Relaxed structures: P6/mmm TaB2(0001) on R-3m Sr3V2O8(01-15)

7 cells of TaB2(0001) on 1 of Sr3V2O8(01-15), with [1-100] along [2-1-10]; the film is strained by +4.5% and −2.8% in the plane and −0.6% along its normal. The learned potential PET-MAD placed the film on the substrate, for up to three pairs of terminations. DFT then relaxed up to 6 Å on each side of the interface, with the rest of the substrate held and the rest of the film rigid, and the same atoms of each slab alone.

The interface (56 B, 48 O, 18 Sr, 28 Ta and 12 V atoms), relaxed in r2SCAN+rVV10:
162
Lattice="5.5787 0 0 -2.7894 10.4826 0 0 0 44.8" pbc="T T F"
O -0.013 1.2 6.95
O 1.436 4.279 7.266
O 4.142 4.297 7.264
O 2.77 8.901 7.59
Sr 2.799 2.402 8.134
V 0.001 4.619 8.077
Sr 2.789 6.345 8.077
V -0.002 0.079 8.154
Sr 0.006 8.785 8.339
O 0.014 6.346 8.353
O 1.433 0.365 9.091
O 4.162 0.375 9.115
O -0.008 3.799 9.584
O 2.785 5.167 10.137
O -1.394 8.023 10.217
O 1.366 8.046 10.245
O 2.784 2.382 10.687
Sr 0.001 1.986 11.179
Sr -0.003 6.054 11.178
V 2.787 8.283 11.164
V 2.788 3.981 11.343
Sr -0.002 10.318 11.32
O 2.801 9.907 11.725
O 1.394 4.191 12.308
O 4.185 4.191 12.308
O 2.789 7.207 12.463
O 0 8.746 13.132
O 1.394 1.278 13.286
O 4.185 1.278 13.286
O 0 6.046 13.854
V 2.789 1.523 14.252
Sr 2.789 5.664 14.314
Sr 2.789 9.832 14.344
Sr 0 3.517 14.374
V 0 7.658 14.437
O 2.789 3.135 14.834
O -1.395 7.902 15.402
O 1.395 7.902 15.402
O 2.789 0.435 15.556
O 0 1.974 16.225
O 1.395 4.99 16.38
O 4.183 4.99 16.38
O 2.789 9.757 16.948
V 0 5.234 17.345
Sr 2.789 3.06 17.437
Sr 0 9.375 17.407
V 0 0.887 17.53
Sr 2.789 7.229 17.467
O 0 6.846 17.927
O 1.395 1.131 18.495
O 4.183 1.131 18.495
O 0 4.146 18.65
O 2.789 5.685 19.319
O 1.55 8.682 19.313
O -1.241 8.727 19.65
O 2.72 2.982 20.06
V 2.824 8.998 20.393
Sr 0.063 2.58 20.454
Sr 0.234 6.777 20.511
V 2.904 4.595 20.604
Sr 2.804 0.536 20.795
O 5.534 0.145 20.957
O -1.157 4.75 21.357
O 1.649 4.99 21.701
O 2.535 7.985 21.71
O 4.195 1.893 22.744
O 1.512 2.109 22.847
O -0.373 9.591 22.777
O -0.237 6.775 23.086
Sr 0.075 0.005 23.446
Sr 0.098 4.075 23.422
Sr 2.774 6.404 23.506
V 2.961 2.244 23.926
V -0.152 8.297 23.898
O 3.421 3.978 24.258
O 1.484 8.489 24.459
O -1.715 8.432 24.889
O 1.939 0.986 25.195
Ta 3.753 4.005 26.315
Ta 3.755 1.013 26.466
Ta 1.067 2.443 26.542
Ta -1.682 7.018 26.543
Ta 1.124 8.453 26.49
Ta -1.667 9.974 26.53
Ta 1.008 5.479 26.594
B 0.117 0.989 28.03
B 2.914 2.496 28.016
B 4.769 2.49 27.984
B 0.057 3.984 28.025
B 2.003 3.976 28.018
B -0.821 5.457 28.037
B 2.897 5.469 28.016
B 2.011 6.976 28.048
B -0.759 8.483 28.039
B 2.896 8.473 28.047
B 0.136 9.973 28.043
B 2.018 9.98 28.018
B 2.016 0.995 28.092
B 0.105 6.975 28.062
Ta 3.853 0.988 29.677
Ta 1.055 2.492 29.692
Ta 3.842 3.968 29.705
Ta 1.055 5.482 29.692
Ta -1.737 6.976 29.694
Ta 1.057 8.48 29.705
Ta -1.737 9.973 29.698
B 0.119 0.988 31.335
B 1.993 0.987 31.336
B 2.908 2.486 31.335
B 4.782 2.485 31.336
B 0.119 3.983 31.335
B 1.993 3.982 31.336
B -0.796 5.48 31.336
B 2.908 5.481 31.335
B 0.119 6.978 31.335
B 1.993 6.978 31.336
B -0.796 8.475 31.336
B 2.908 8.476 31.335
B 0.119 9.973 31.335
B 1.993 9.973 31.336
Ta 3.845 0.988 32.98
Ta 1.056 2.485 32.98
Ta 3.845 3.983 32.98
Ta 1.056 5.48 32.98
Ta -1.733 6.978 32.98
Ta 1.056 8.475 32.98
Ta -1.733 9.973 32.98
B 0.117 0.987 34.608
B 1.995 0.987 34.607
B 2.907 2.485 34.608
B 4.785 2.485 34.607
B 0.117 3.982 34.608
B 1.995 3.982 34.607
B -0.794 5.48 34.607
B 2.907 5.48 34.608
B 0.117 6.977 34.608
B 1.995 6.977 34.607
B -0.794 8.475 34.607
B 2.907 8.475 34.608
B 0.117 9.972 34.608
B 1.995 9.973 34.607
Ta 3.845 0.985 36.235
Ta 1.056 2.483 36.235
Ta 3.845 3.98 36.235
Ta 1.056 5.478 36.235
Ta -1.734 6.975 36.235
Ta 1.056 8.473 36.235
Ta -1.734 9.97 36.235
B 2.003 0.985 37.849
B 4.792 2.482 37.849
B 2.003 3.98 37.849
B -0.787 5.477 37.849
B 2.003 6.975 37.849
B -0.787 8.472 37.849
B 2.003 9.97 37.849
B 0.112 0.987 37.852
B 2.901 2.484 37.852
B 0.112 3.982 37.852
B 2.901 5.479 37.852
B 0.112 6.977 37.852
B 2.901 8.474 37.852
B 0.112 9.972 37.852

The slab of R-3m Sr3V2O8(01-15) alone (48 O, 18 Sr and 12 V atoms), relaxed in r2SCAN+rVV10:
78
Lattice="5.5787 0 0 -2.7894 10.4826 0 0 0 32" pbc="T T F"
O -0.013 1.2 7.041
O 1.436 4.279 7.357
O 4.142 4.297 7.354
O 2.77 8.901 7.681
V -0.002 0.079 8.244
Sr 2.799 2.402 8.225
V 0.001 4.619 8.168
Sr 2.789 6.345 8.168
O 0.014 6.346 8.444
Sr 0.006 8.785 8.43
O 1.433 0.365 9.182
O 4.162 0.375 9.206
O -0.008 3.799 9.674
O 2.785 5.167 10.228
O -1.394 8.023 10.308
O 1.366 8.046 10.336
O 2.784 2.382 10.778
Sr 0.001 1.986 11.27
Sr -0.003 6.054 11.269
V 2.787 8.283 11.255
V 2.788 3.981 11.434
Sr -0.002 10.318 11.411
O 2.801 9.907 11.816
O 1.394 4.191 12.399
O 4.185 4.191 12.399
O 2.789 7.207 12.554
O 0 8.746 13.223
O 1.394 1.278 13.377
O 4.185 1.278 13.377
O 0 6.046 13.945
V 2.789 1.523 14.342
Sr 2.789 5.664 14.405
Sr 2.789 9.832 14.435
Sr 0 3.517 14.465
V 0 7.658 14.527
O 2.789 3.135 14.925
O -1.395 7.902 15.493
O 1.395 7.902 15.493
O 2.789 0.435 15.647
O 0 1.974 16.316
O 1.395 4.99 16.471
O 4.183 4.99 16.471
O 2.789 9.757 17.038
V 0 5.234 17.436
Sr 2.789 3.06 17.528
Sr 0 9.375 17.498
V 0 0.887 17.621
Sr 2.789 7.229 17.558
O 0 6.846 18.018
O 1.395 1.131 18.586
O 4.183 1.131 18.586
O 0 4.146 18.741
O 2.789 5.685 19.409
O 1.489 8.746 19.563
O -1.32 8.763 19.551
O 2.625 3.013 20.151
Sr 0.039 2.568 20.529
V 2.883 8.952 20.537
Sr 2.83 0.426 20.682
V 2.846 4.62 20.717
Sr 0.07 6.847 20.678
O 0.16 0.062 21.209
O -1.19 4.741 21.457
O 2.965 7.737 21.71
O 1.579 4.998 21.808
O 0.321 9.166 22.348
O 4.024 2.027 22.488
O 1.266 2.05 23.238
Sr -0.027 4.15 23.535
O -0.148 6.59 23.455
Sr 5.268 0.033 23.752
V 2.897 2.366 23.764
Sr 2.793 6.596 23.796
V -0.022 8.302 23.8
O 3.077 4.035 24.243
O -1.498 8.751 24.474
O 1.339 8.472 24.769
O 3.414 1.329 24.945

The strained slab of P6/mmm TaB2(0001) alone (56 B and 28 Ta atoms), relaxed in r2SCAN+rVV10:
84
Lattice="5.5787 0 0 -2.7894 10.4826 0 0 0 25.6" pbc="T T F"
Ta 3.839 0.992 7.166
Ta 1.05 2.49 7.166
Ta 3.839 3.987 7.166
Ta 1.05 5.485 7.166
Ta -1.74 6.982 7.166
Ta 1.05 8.48 7.166
Ta -1.74 9.977 7.166
B 0.103 0.992 8.658
B 1.996 0.992 8.659
B 2.893 2.49 8.658
B 4.786 2.49 8.659
B 0.103 3.987 8.658
B 1.996 3.987 8.658
B -0.793 5.485 8.658
B 2.893 5.485 8.658
B 0.103 6.982 8.658
B 1.996 6.982 8.659
B -0.793 8.48 8.659
B 2.893 8.479 8.658
B 0.103 9.977 8.658
B 1.996 9.977 8.659
Ta 3.839 0.992 10.32
Ta 1.05 2.49 10.32
Ta 3.839 3.987 10.32
Ta 1.05 5.485 10.32
Ta -1.74 6.982 10.32
Ta 1.05 8.48 10.32
Ta -1.74 9.977 10.32
B 0.113 0.992 11.969
B 1.987 0.992 11.97
B 2.902 2.49 11.969
B 4.776 2.489 11.97
B 0.113 3.987 11.969
B 1.987 3.987 11.97
B -0.803 5.484 11.97
B 2.902 5.485 11.969
B 0.113 6.982 11.969
B 1.987 6.982 11.97
B -0.803 8.479 11.97
B 2.902 8.48 11.969
B 0.113 9.977 11.969
B 1.987 9.977 11.97
Ta 3.839 0.992 13.614
Ta 1.05 2.489 13.614
Ta 3.839 3.987 13.614
Ta 1.05 5.484 13.614
Ta -1.74 6.982 13.614
Ta 1.05 8.479 13.614
Ta -1.74 9.977 13.614
B 0.111 0.991 15.242
B 1.989 0.992 15.241
B 2.9 2.489 15.242
B 4.779 2.489 15.241
B 0.111 3.986 15.242
B 1.989 3.987 15.241
B -0.8 5.484 15.241
B 2.9 5.484 15.242
B 0.111 6.981 15.242
B 1.989 6.982 15.241
B -0.8 8.479 15.241
B 2.9 8.479 15.242
B 0.111 9.976 15.242
B 1.989 9.977 15.241
Ta 3.839 0.99 16.869
Ta 1.05 2.487 16.869
Ta 3.839 3.985 16.869
Ta 1.05 5.482 16.869
Ta -1.74 6.98 16.869
Ta 1.05 8.477 16.869
Ta -1.74 9.975 16.869
B 0.106 0.991 18.486
B 1.996 0.989 18.483
B 2.895 2.489 18.486
B 4.786 2.487 18.483
B 0.106 3.986 18.486
B 1.996 3.984 18.483
B -0.793 5.482 18.483
B 2.895 5.484 18.486
B 0.106 6.981 18.486
B 1.996 6.979 18.483
B -0.793 8.477 18.483
B 2.895 8.479 18.486
B 0.106 9.976 18.486
B 1.996 9.974 18.483

The interface (56 B, 48 O, 18 Sr, 28 Ta and 12 V atoms), relaxed in r2SCAN+rVV10:
162
Lattice="5.5787 0 0 -2.7894 10.4826 0 0 0 44.8" pbc="T T F"
O -0.013 1.2 6.906
O 1.436 4.279 7.221
O 4.142 4.297 7.219
O 2.77 8.901 7.546
V 0.001 4.619 8.033
Sr 2.789 6.345 8.032
V -0.002 0.079 8.109
Sr 2.799 2.402 8.09
O 0.014 6.346 8.308
Sr 0.006 8.785 8.294
O 1.433 0.365 9.047
O 4.162 0.375 9.07
O -0.008 3.799 9.539
O 2.785 5.167 10.092
O -1.394 8.023 10.173
O 1.366 8.046 10.2
O 2.784 2.382 10.642
Sr 0.001 1.986 11.134
Sr -0.003 6.054 11.133
V 2.787 8.283 11.12
V 2.788 3.981 11.298
Sr -0.002 10.318 11.275
O 2.801 9.907 11.68
O 1.394 4.191 12.264
O 4.185 4.191 12.264
O 2.789 7.207 12.418
O 0 8.746 13.087
O 1.394 1.278 13.242
O 4.185 1.278 13.242
O 0 6.046 13.809
V 2.789 1.523 14.207
Sr 0 3.517 14.329
Sr 2.789 5.664 14.269
Sr 2.789 9.832 14.299
V 0 7.658 14.392
O 2.789 3.135 14.789
O -1.395 7.902 15.357
O 1.395 7.902 15.357
O 2.789 0.435 15.511
O 0 1.974 16.18
O 1.395 4.99 16.335
O 4.183 4.99 16.335
O 2.789 9.757 16.903
V 0 5.234 17.3
Sr 2.789 3.06 17.393
Sr 2.789 7.229 17.422
Sr 0 9.375 17.363
V 0 0.887 17.485
O 0 6.846 17.882
O 1.395 1.131 18.45
O 4.183 1.131 18.45
O 0 4.146 18.605
O 2.789 5.685 19.274
O -1.361 8.74 19.406
O 1.435 8.776 19.432
O 2.665 3.016 20.036
Sr 2.774 0.392 20.449
V 2.842 8.925 20.402
Sr -0.031 2.632 20.468
Sr 0.037 6.773 20.477
V 2.805 4.634 20.603
O 0.186 0.022 21.107
O 4.295 4.764 21.457
O 2.893 7.64 21.491
O 1.473 4.97 21.62
O 0.475 9.277 22.263
O 3.79 1.815 22.377
O 1.022 2.239 22.776
O -0.009 6.748 23.218
V 2.591 2.349 23.452
Sr 5.248 0.201 23.635
Sr 2.733 6.551 23.644
V -0.092 8.417 23.594
Sr -0.059 4.307 23.708
O -1.695 8.77 23.835
O 2.896 3.945 23.851
O 2.583 1.182 24.795
O 1.199 8.735 24.811
B 2.271 1.25 26.226
B 1.426 8.718 26.252
B -0.454 2.755 26.459
B 2.281 4.252 26.509
B 4.203 4.257 26.514
B -0.493 5.73 26.469
B 1.389 5.732 26.465
B -1.422 7.227 26.501
B 4.323 1.256 26.568
B 1.354 2.786 26.563
B 2.341 7.192 26.589
B -0.592 8.718 26.622
B -1.441 10.195 26.579
B 2.368 10.271 26.582
Ta 3.244 2.732 28.096
Ta 0.46 7.248 28.118
Ta 0.458 10.234 28.052
Ta 0.488 1.255 28.191
Ta 0.454 4.246 28.19
Ta 3.243 5.726 28.184
Ta 3.222 8.73 28.182
B 2.327 1.242 29.73
B 4.194 1.244 29.741
B -0.494 8.738 29.747
B 1.38 8.74 29.731
B -0.479 2.74 29.758
B 1.418 2.745 29.777
B 2.311 4.234 29.761
B 4.186 4.232 29.76
B -0.486 5.745 29.757
B 1.395 5.742 29.76
B -1.401 7.238 29.76
B 2.29 7.235 29.778
B -1.387 10.229 29.762
B 2.303 10.235 29.761
Ta 0.457 1.246 31.397
Ta 3.246 2.744 31.397
Ta 0.457 4.241 31.397
Ta 3.246 5.739 31.397
Ta 0.457 7.236 31.397
Ta 3.246 8.734 31.397
Ta 0.457 10.231 31.397
B 2.309 1.247 33.041
B 4.183 1.246 33.042
B -0.48 2.744 33.041
B 1.394 2.744 33.042
B 2.309 4.242 33.041
B 4.183 4.241 33.042
B -0.48 5.739 33.041
B 1.394 5.739 33.042
B -1.395 7.236 33.042
B 2.309 7.237 33.041
B -0.48 8.734 33.041
B 1.394 8.733 33.042
B -1.395 10.231 33.042
B 2.309 10.232 33.041
Ta 0.457 1.245 34.678
Ta 3.246 2.742 34.678
Ta 0.457 4.24 34.678
Ta 3.246 5.737 34.678
Ta 0.456 7.235 34.678
Ta 3.246 8.732 34.678
Ta 0.457 10.23 34.678
B 2.31 1.245 36.346
B 4.181 1.246 36.347
B -0.479 2.742 36.346
B 1.392 2.743 36.347
B 2.31 4.24 36.346
B 4.181 4.241 36.347
B -0.479 5.737 36.346
B 1.392 5.738 36.347
B -1.398 7.236 36.347
B 2.31 7.235 36.346
B -0.479 8.732 36.346
B 1.392 8.733 36.347
B -1.398 10.231 36.347
B 2.31 10.23 36.346
Ta 0.458 1.246 37.897
Ta 3.248 2.743 37.897
Ta 0.458 4.241 37.897
Ta 3.248 5.738 37.897
Ta 0.458 7.236 37.897
Ta 3.248 8.733 37.897
Ta 0.458 10.231 37.897

The strained slab of P6/mmm TaB2(0001) alone (56 B and 28 Ta atoms), relaxed in r2SCAN+rVV10:
84
Lattice="5.5787 0 0 -2.7894 10.4826 0 0 0 25.6" pbc="T T F"
B 2.299 1.24 7.096
B 4.179 1.24 7.097
B -0.491 2.737 7.096
B 1.389 2.737 7.097
B 2.299 4.235 7.096
B 4.178 4.235 7.097
B -0.49 5.732 7.096
B 1.389 5.733 7.097
B -1.4 7.23 7.097
B 2.299 7.23 7.096
B -0.491 8.727 7.096
B 1.389 8.727 7.097
B -1.4 10.225 7.097
B 2.299 10.225 7.096
Ta 0.449 1.24 8.747
Ta 3.239 2.737 8.747
Ta 0.449 4.235 8.747
Ta 3.239 5.732 8.747
Ta 0.449 7.23 8.747
Ta 3.239 8.727 8.747
Ta 0.449 10.225 8.747
B 2.297 1.239 10.344
B 4.18 1.24 10.344
B -0.492 2.737 10.344
B 1.391 2.738 10.344
B 2.297 4.234 10.344
B 4.18 4.235 10.344
B -0.492 5.732 10.344
B 1.391 5.733 10.344
B -1.399 7.23 10.344
B 2.297 7.229 10.344
B -0.492 8.727 10.344
B 1.391 8.728 10.344
B -1.399 10.225 10.344
B 2.297 10.224 10.344
Ta 0.449 1.24 11.986
Ta 3.239 2.737 11.986
Ta 0.449 4.235 11.986
Ta 3.239 5.732 11.986
Ta 0.449 7.23 11.986
Ta 3.239 8.727 11.986
Ta 0.449 10.225 11.986
B 2.301 1.24 13.631
B 4.176 1.24 13.631
B -0.488 2.738 13.631
B 1.386 2.737 13.631
B 2.301 4.235 13.631
B 4.176 4.235 13.631
B -0.488 5.733 13.631
B 1.386 5.732 13.631
B -1.403 7.23 13.631
B 2.301 7.23 13.631
B -0.488 8.728 13.631
B 1.386 8.727 13.631
B -1.403 10.225 13.631
B 2.301 10.225 13.631
Ta 0.449 1.238 15.268
Ta 3.238 2.736 15.268
Ta 0.449 4.234 15.268
Ta 3.238 5.731 15.268
Ta 0.449 7.229 15.268
Ta 3.238 8.726 15.268
Ta 0.449 10.224 15.268
B 2.303 1.238 16.935
B 4.173 1.239 16.936
B -0.487 2.736 16.935
B 1.384 2.737 16.936
B 2.303 4.234 16.935
B 4.173 4.234 16.936
B -0.487 5.731 16.935
B 1.384 5.732 16.936
B -1.405 7.23 16.936
B 2.303 7.229 16.935
B -0.487 8.726 16.935
B 1.384 8.727 16.936
B -1.405 10.225 16.936
B 2.303 10.224 16.935
Ta 0.45 1.24 18.486
Ta 3.24 2.737 18.486
Ta 0.45 4.234 18.486
Ta 3.24 5.732 18.486
Ta 0.45 7.23 18.486
Ta 3.24 8.727 18.486
Ta 0.45 10.225 18.486
